Relaxed structures from a DFT study of Rh on Si's site at the Lomer edge dislocation in Si (Fd-3m)

They can include metastable forms and reference structures, such as a clean host or a free molecule. Learned potentials proposed many of the starting structures, and made any amorphous part.

The defect in the dipole's cell (RhSi559, net moment 1 μB), relaxed in r2SCAN:
560
Lattice="19.118 -19.3038 -1.9265 19.1181 19.3038 1.9234 0 0 15.3992" pbc="T T T"
Si 19.197 -17.248 -0.001
Si 21.213 -15.865 -0.002
Si 17.388 -15.84 -0.002
Si 15.894 -11.676 -0.001
Si 19.627 -11.736 -0.002
Si 23.467 -11.731 -0.002
Si 12.128 -11.552 -0.001
Si 25.448 -10.368 -0.002
Si 10.193 -10.292 0
Si 14.052 -10.286 -0.001
Si 17.783 -10.314 -0.001
Si 21.55 -10.342 -0.002
Si 8.273 -6.474 0
Si 12.117 -6.468 -0.001
Si 15.834 -6.293 -0.001
Si 19.536 -6.185 -0.002
Si 23.402 -6.164 -0.002
Si 27.362 -6.044 -0.002
Si 31.278 -6.036 -0.002
Si 10.193 -5.238 0
Si 6.49 -5.024 0
Si 13.9 -5.016 -0.001
Si 17.589 -4.796 -0.001
Si 21.402 -4.8 -0.002
Si 25.306 -4.752 -0.002
Si 33.34 -4.74 -0.002
Si 29.319 -4.573 -0.002
Si 9.003 -1.243 0
Si 11.385 -1.242 0
Si 5.41 -0.766 0
Si 22.771 -0.779 0.002
Si 1.54 -0.71 0
Si 14.981 -0.746 -0.001
Si 35.905 -0.666 -0.003
Si 26.691 -0.56 -0.002
Si 18.946 -0.542 -0.001
Si 31.965 -0.544 -0.002
Si 20.223 2.034 1.798
Si 18.848 -18.592 1.924
Si 17.577 -14.483 1.923
Si 21.392 -14.494 1.923
Si 19.529 -13.104 1.923
Si 23.393 -13.133 1.923
Si 15.825 -12.989 1.924
Si 10.194 -9.012 1.924
Si 14.054 -9 1.924
Si 17.785 -8.977 1.923
Si 21.552 -8.95 1.923
Si 25.451 -8.933 1.923
Si 29.315 -8.929 1.924
Si 8.26 -7.749 1.926
Si 12.126 -7.744 1.924
Si 15.899 -7.61 1.922
Si 19.629 -7.554 1.922
Si 23.472 -7.567 1.923
Si 27.381 -7.487 1.925
Si 10.196 -3.992 1.925
Si 6.584 -3.723 1.925
Si 13.813 -3.713 1.923
Si 17.42 -3.407 1.899
Si 21.236 -3.427 1.923
Si 25.204 -3.375 1.938
Si 33.467 -3.342 1.923
Si 29.324 -3.113 1.925
Si 8.507 -2.478 1.924
Si 11.886 -2.476 1.925
Si 4.987 -2.1 1.925
Si 15.408 -2.083 1.918
Si 23.118 -2.068 1.934
Si 19.249 -1.992 1.898
Si 35.572 -2.02 1.922
Si 27.077 -1.904 1.925
Si 31.573 -1.895 1.923
Si 7.934 1.896 1.925
Si 12.436 1.9 1.925
Si 3.935 2.022 1.925
Si 16.426 2.042 1.923
Si 24.093 2.073 1.904
Si 34.52 2.102 1.922
Si 27.62 2.474 1.918
Si 31.001 2.481 1.924
Si 10.185 3.112 1.925
Si 6.04 3.344 1.925
Si 14.323 3.352 1.927
Si 22.083 3.405 1.88
Si 18.26 3.462 1.925
Si 25.688 3.704 1.917
Si 32.923 3.726 1.923
Si 29.308 3.992 1.921
Si 8.255 7.484 1.925
Si 12.127 7.485 1.925
Si 16.029 7.576 1.927
Si 19.876 7.56 1.923
Si 23.61 7.617 1.923
Si 27.379 7.744 1.922
Si 10.193 8.927 1.925
Si 14.052 8.939 1.926
Si 17.953 8.956 1.925
Si 21.722 8.981 1.923
Si 25.454 9.005 1.925
Si 23.681 12.991 1.924
Si 16.113 13.136 1.925
Si 19.977 13.107 1.924
Si 18.114 14.497 1.924
Si 21.928 14.486 1.924
Si 19.197 -17.248 3.849
Si 21.214 -15.865 3.848
Si 17.388 -15.84 3.848
Si 15.894 -11.675 3.849
Si 19.627 -11.736 3.848
Si 23.467 -11.731 3.848
Si 12.127 -11.553 3.848
Si 25.448 -10.368 3.848
Si 14.051 -10.286 3.848
Si 17.783 -10.313 3.848
Si 21.55 -10.342 3.848
Si 12.118 -6.468 3.849
Si 15.84 -6.285 3.839
Si 19.533 -6.184 3.846
Si 23.402 -6.165 3.849
Si 31.278 -6.035 3.849
Si 13.901 -5.015 3.847
Si 17.596 -4.781 3.831
Si 21.4 -4.802 3.846
Si 33.34 -4.74 3.848
Si 29.319 -4.574 3.85
Si 9.002 -1.244 3.849
Si 11.384 -1.243 3.85
Si 14.976 -0.757 3.846
Si 18.848 -0.7 3.843
Si 22.723 -0.677 3.823
Si 35.904 -0.666 3.847
Si 26.667 -0.548 3.844
Si 31.962 -0.543 3.847
Si 7.543 0.545 3.85
Si 12.838 0.548 3.848
Si 16.782 0.68 3.841
Si 20.657 0.717 3.779
Si 24.528 0.76 3.84
Si 34.096 0.768 3.847
Si 28.121 1.245 3.846
Si 30.503 1.245 3.847
Si 10.189 4.573 3.85
Si 6.166 4.742 3.849
Si 21.905 4.779 3.825
Si 25.602 5.011 3.84
Si 33.016 5.027 3.848
Si 29.31 5.239 3.846
Si 8.228 6.037 3.85
Si 19.971 6.186 3.843
Si 23.663 6.282 3.832
Si 27.384 6.466 3.845
Si 31.232 6.475 3.847
Si 17.955 10.346 3.85
Si 21.723 10.316 3.848
Si 25.455 10.289 3.849
Si 16.038 11.734 3.85
Si 19.879 11.739 3.849
Si 23.612 11.678 3.849
Si 22.118 15.842 3.849
Si 18.294 15.867 3.849
Si 20.31 17.25 3.849
Si 8.272 -6.476 3.852
Si 27.364 -6.047 3.856
Si 10.193 -5.239 3.85
Si 6.49 -5.025 3.85
Si 25.309 -4.758 3.861
Si 5.409 -0.766 3.85
Si 1.539 -0.709 3.85
Si 3.602 0.668 3.85
Si 14.208 4.746 3.852
Si 18.094 4.818 3.855
Si 12.149 6.039 3.851
Si 16.097 6.176 3.853
Si 14.057 10.372 3.851
Si 12.132 11.822 3.851
Si 20.306 2.047 5.747
Si 18.848 -18.592 5.774
Si 17.578 -14.483 5.773
Si 21.392 -14.494 5.773
Si 19.529 -13.104 5.773
Si 23.393 -13.134 5.773
Si 15.825 -12.989 5.774
Si 10.193 -9.014 5.774
Si 14.056 -8.996 5.77
Si 17.783 -8.976 5.773
Si 21.55 -8.95 5.773
Si 25.45 -8.933 5.774
Si 29.315 -8.93 5.776
Si 8.255 -7.757 5.774
Si 12.125 -7.744 5.773
Si 15.901 -7.603 5.767
Si 19.627 -7.553 5.772
Si 23.47 -7.567 5.773
Si 27.382 -7.489 5.778
Si 10.193 -3.992 5.774
Si 6.583 -3.723 5.775
Si 13.806 -3.716 5.773
Si 17.392 -3.446 5.769
Si 21.217 -3.431 5.77
Si 25.165 -3.341 5.771
Si 33.464 -3.341 5.773
Si 29.315 -3.109 5.773
Si 8.504 -2.477 5.774
Si 11.882 -2.477 5.775
Si 4.985 -2.099 5.775
Si 15.402 -2.09 5.771
Si 19.204 -2.04 5.771
Si 23.056 -2.013 5.765
Si 35.57 -2.02 5.772
Si 27.06 -1.893 5.772
Si 31.569 -1.893 5.772
Si 7.936 1.895 5.774
Si 12.446 1.896 5.774
Si 3.936 2.022 5.775
Si 16.448 2.023 5.771
Si 24.103 2.09 5.768
Si 34.52 2.102 5.772
Si 27.624 2.479 5.771
Si 31.001 2.479 5.772
Si 10.19 3.111 5.774
Si 6.041 3.344 5.774
Si 14.34 3.344 5.774
Si 18.29 3.436 5.768
Si 22.115 3.45 5.767
Si 25.698 3.717 5.771
Si 32.922 3.725 5.772
Si 29.313 3.995 5.772
Si 8.256 7.484 5.775
Si 12.128 7.484 5.776
Si 16.031 7.573 5.778
Si 19.878 7.555 5.771
Si 23.602 7.6 5.763
Si 27.376 7.741 5.771
Si 10.193 8.927 5.776
Si 14.054 8.937 5.777
Si 17.955 8.952 5.773
Si 21.722 8.976 5.771
Si 25.447 8.995 5.768
Si 29.309 9.01 5.772
Si 23.681 12.99 5.774
Si 16.113 13.136 5.775
Si 19.977 13.106 5.775
Si 18.114 14.496 5.774
Si 21.929 14.485 5.774
Si 19.197 -17.248 7.698
Si 21.213 -15.865 7.698
Si 17.388 -15.84 7.698
Si 15.893 -11.674 7.698
Si 19.626 -11.735 7.698
Si 23.466 -11.731 7.698
Si 12.13 -11.548 7.699
Si 25.447 -10.369 7.697
Si 10.192 -10.293 7.7
Si 14.055 -10.279 7.699
Si 17.782 -10.312 7.698
Si 21.549 -10.341 7.698
Si 8.27 -6.477 7.697
Si 12.115 -6.469 7.698
Si 15.83 -6.299 7.698
Si 19.531 -6.186 7.698
Si 23.397 -6.163 7.698
Si 27.352 -6.034 7.698
Si 31.275 -6.033 7.697
Si 10.191 -5.24 7.698
Si 6.489 -5.025 7.699
Si 13.899 -5.017 7.699
Si 17.583 -4.802 7.698
Si 21.397 -4.799 7.698
Si 25.289 -4.736 7.698
Si 33.338 -4.74 7.697
Si 29.314 -4.57 7.697
Si 9.001 -1.244 7.699
Si 11.383 -1.244 7.7
Si 5.409 -0.766 7.7
Si 14.975 -0.761 7.698
Si 1.539 -0.709 7.7
Si 18.847 -0.704 7.698
Si 22.721 -0.669 7.699
Si 35.903 -0.666 7.697
Si 26.665 -0.545 7.698
Si 31.962 -0.543 7.697
Si 7.543 0.545 7.699
Si 12.839 0.547 7.699
Si 3.602 0.668 7.7
Si 16.783 0.673 7.698
Si 20.657 0.711 7.698
Si 24.529 0.764 7.698
Si 34.096 0.768 7.697
Si 28.121 1.246 7.697
Si 30.503 1.246 7.697
Si 10.191 4.572 7.699
Si 6.167 4.742 7.699
Si 14.216 4.74 7.699
Si 18.111 4.802 7.698
Si 21.921 4.804 7.698
Si 25.605 5.016 7.698
Si 33.016 5.026 7.697
Si 29.314 5.24 7.698
Si 8.23 6.036 7.699
Si 12.154 6.034 7.699
Si 16.108 6.166 7.699
Si 19.975 6.19 7.698
Si 23.675 6.299 7.698
Si 27.389 6.468 7.698
Si 31.234 6.478 7.698
Si 17.957 10.343 7.699
Si 21.724 10.312 7.698
Si 25.448 10.277 7.698
Si 14.056 10.373 7.699
Si 16.039 11.732 7.699
Si 19.88 11.736 7.699
Si 23.612 11.675 7.698
Si 12.131 11.822 7.7
Si 22.117 15.842 7.699
Si 18.292 15.868 7.699
Si 20.308 17.25 7.698
Si 18.848 -18.592 9.623
Si 17.577 -14.483 9.623
Si 21.392 -14.494 9.623
Si 19.529 -13.104 9.623
Si 23.392 -13.134 9.622
Si 15.825 -12.988 9.623
Si 10.195 -9.011 9.624
Si 14.057 -8.996 9.627
Si 17.784 -8.975 9.624
Si 21.55 -8.95 9.623
Si 25.45 -8.933 9.621
Si 29.316 -8.93 9.619
Si 8.261 -7.749 9.624
Si 12.127 -7.742 9.625
Si 15.902 -7.603 9.63
Si 19.628 -7.553 9.624
Si 23.47 -7.567 9.622
Si 27.382 -7.489 9.617
Si 10.192 -3.994 9.623
Si 6.582 -3.723 9.624
Si 13.806 -3.717 9.624
Si 17.392 -3.446 9.627
Si 21.217 -3.431 9.626
Si 25.165 -3.341 9.624
Si 33.464 -3.341 9.622
Si 29.315 -3.11 9.622
Si 8.504 -2.478 9.624
Si 11.881 -2.478 9.624
Si 4.985 -2.1 9.625
Si 15.401 -2.09 9.626
Si 19.204 -2.04 9.626
Si 23.055 -2.013 9.632
Si 35.569 -2.02 9.622
Si 27.06 -1.893 9.623
Si 31.569 -1.894 9.622
Si 7.936 1.895 9.624
Si 12.446 1.896 9.624
Si 3.936 2.022 9.624
Si 16.448 2.023 9.625
Si 20.305 2.047 9.649
Si 24.103 2.09 9.628
Si 34.52 2.101 9.622
Si 27.624 2.478 9.623
Si 31.001 2.479 9.623
Si 10.19 3.111 9.624
Si 6.041 3.343 9.624
Si 14.34 3.344 9.624
Si 18.29 3.437 9.628
Si 22.115 3.451 9.63
Si 25.698 3.717 9.625
Si 32.922 3.724 9.622
Si 29.312 3.994 9.623
Si 8.255 7.483 9.624
Si 12.129 7.482 9.623
Si 16.031 7.574 9.619
Si 19.878 7.555 9.626
Si 23.602 7.601 9.632
Si 27.377 7.741 9.625
Si 10.195 8.922 9.623
Si 14.054 8.937 9.621
Si 17.955 8.952 9.625
Si 21.723 8.976 9.625
Si 25.447 8.995 9.628
Si 23.68 12.99 9.622
Si 16.112 13.136 9.623
Si 19.976 13.106 9.623
Si 18.113 14.496 9.623
Si 21.928 14.485 9.623
Si 19.196 -17.248 11.548
Si 21.213 -15.865 11.547
Si 17.388 -15.84 11.548
Si 15.894 -11.675 11.548
Si 19.627 -11.736 11.548
Si 23.467 -11.731 11.547
Si 12.128 -11.552 11.548
Si 25.448 -10.368 11.547
Si 10.193 -10.292 11.549
Si 14.052 -10.286 11.549
Si 17.783 -10.313 11.549
Si 21.55 -10.342 11.547
Si 8.273 -6.474 11.549
Si 12.118 -6.467 11.55
Si 23.402 -6.165 11.546
Si 27.364 -6.047 11.539
Si 31.279 -6.036 11.545
Si 10.194 -5.238 11.55
Si 6.49 -5.024 11.549
Si 25.309 -4.758 11.535
Si 33.34 -4.74 11.547
Si 29.319 -4.575 11.544
Si 9.002 -1.244 11.549
Si 11.384 -1.244 11.549
Si 5.409 -0.766 11.549
Si 1.539 -0.71 11.549
Si 35.904 -0.666 11.546
Si 31.962 -0.543 11.547
Si 7.543 0.545 11.549
Si 12.838 0.548 11.55
Si 3.602 0.668 11.55
Si 34.096 0.768 11.546
Si 28.121 1.245 11.548
Si 30.503 1.245 11.548
Si 10.188 4.573 11.549
Si 6.166 4.742 11.549
Si 14.208 4.745 11.546
Si 18.093 4.82 11.54
Si 33.015 5.027 11.546
Si 29.311 5.24 11.548
Si 8.228 6.036 11.549
Si 12.149 6.037 11.547
Si 16.096 6.176 11.544
Si 31.233 6.478 11.546
Si 17.955 10.346 11.548
Si 21.723 10.316 11.548
Si 25.455 10.289 11.547
Si 14.057 10.371 11.546
Si 16.038 11.734 11.548
Si 19.879 11.739 11.548
Si 23.612 11.678 11.548
Si 12.132 11.821 11.547
Si 22.117 15.842 11.548
Si 18.292 15.867 11.548
Si 20.308 17.25 11.548
Si 15.841 -6.284 11.559
Si 19.533 -6.184 11.55
Si 13.902 -5.015 11.551
Si 17.597 -4.78 11.565
Si 21.4 -4.801 11.55
Si 14.975 -0.757 11.551
Si 18.847 -0.7 11.553
Si 22.723 -0.676 11.574
Si 26.667 -0.548 11.551
Si 16.781 0.679 11.556
Si 20.656 0.717 11.615
Si 24.528 0.76 11.556
Si 21.905 4.779 11.571
Si 25.602 5.011 11.556
Si 19.971 6.187 11.553
Si 23.664 6.283 11.563
Si 27.384 6.466 11.55
Si 18.849 -18.592 13.473
Si 17.577 -14.484 13.473
Si 21.392 -14.494 13.473
Si 19.529 -13.104 13.473
Si 23.393 -13.133 13.472
Si 15.825 -12.989 13.473
Si 10.194 -9.011 13.474
Si 14.054 -9 13.473
Si 17.785 -8.977 13.474
Si 21.552 -8.95 13.472
Si 25.45 -8.933 13.472
Si 29.315 -8.929 13.471
Si 8.26 -7.75 13.474
Si 12.126 -7.743 13.474
Si 15.899 -7.61 13.475
Si 19.629 -7.554 13.474
Si 23.472 -7.567 13.472
Si 27.381 -7.487 13.47
Si 10.197 -3.991 13.474
Si 6.584 -3.723 13.475
Si 13.814 -3.712 13.475
Si 17.42 -3.407 13.497
Si 21.236 -3.427 13.473
Si 25.203 -3.374 13.457
Si 33.467 -3.342 13.472
Si 29.325 -3.114 13.469
Si 8.507 -2.478 13.474
Si 11.886 -2.475 13.475
Si 4.987 -2.1 13.475
Si 15.408 -2.083 13.479
Si 23.117 -2.066 13.466
Si 19.249 -1.992 13.499
Si 35.571 -2.02 13.472
Si 27.077 -1.905 13.469
Si 31.573 -1.895 13.472
Si 7.934 1.896 13.474
Si 12.436 1.899 13.473
Si 3.935 2.022 13.474
Si 16.425 2.042 13.474
Si 24.091 2.073 13.492
Si 34.519 2.101 13.471
Si 27.62 2.474 13.475
Si 31.001 2.481 13.471
Si 10.185 3.112 13.474
Si 6.039 3.344 13.474
Si 14.323 3.351 13.472
Si 22.082 3.406 13.516
Si 18.257 3.465 13.469
Si 25.687 3.704 13.479
Si 32.923 3.726 13.471
Si 29.308 3.992 13.472
Si 8.255 7.484 13.473
Si 12.127 7.485 13.472
Si 16.029 7.576 13.471
Si 19.876 7.561 13.474
Si 23.61 7.617 13.473
Si 27.379 7.744 13.473
Si 10.193 8.927 13.472
Si 14.052 8.939 13.472
Si 17.953 8.956 13.473
Si 21.722 8.981 13.473
Si 25.454 9.005 13.471
Si 23.681 12.992 13.473
Si 16.113 13.136 13.473
Si 19.977 13.107 13.473
Si 18.113 14.496 13.473
Si 21.928 14.486 13.473
Si 20.219 2.039 13.593
Si 7.543 0.545 15.399
Si 12.837 0.552 15.399
Si 3.603 0.668 15.4
Si 16.782 0.699 15.398
Rh 20.806 0.702 15.393
Si 24.529 0.715 15.398
Si 34.098 0.767 15.396
Si 28.133 1.238 15.396
Si 30.512 1.248 15.397
Si 10.187 4.573 15.399
Si 6.166 4.742 15.399
Si 14.207 4.747 15.399
Si 18.088 4.826 15.398
Si 21.925 4.818 15.398
Si 25.605 5.016 15.397
Si 33.016 5.026 15.397
Si 29.312 5.239 15.397
Si 8.227 6.037 15.399
Si 12.148 6.039 15.399
Si 16.093 6.181 15.398
Si 19.968 6.193 15.398
Si 23.679 6.306 15.398
Si 27.388 6.468 15.397
Si 31.233 6.476 15.397
Si 17.955 10.346 15.399
Si 21.723 10.317 15.398
Si 25.454 10.289 15.398
Si 14.056 10.372 15.398
Si 16.038 11.734 15.399
Si 19.879 11.739 15.398
Si 23.612 11.679 15.398
Si 12.132 11.822 15.398
Si 22.118 15.842 15.398
Si 18.293 15.867 15.398
Si 20.31 17.25 15.398
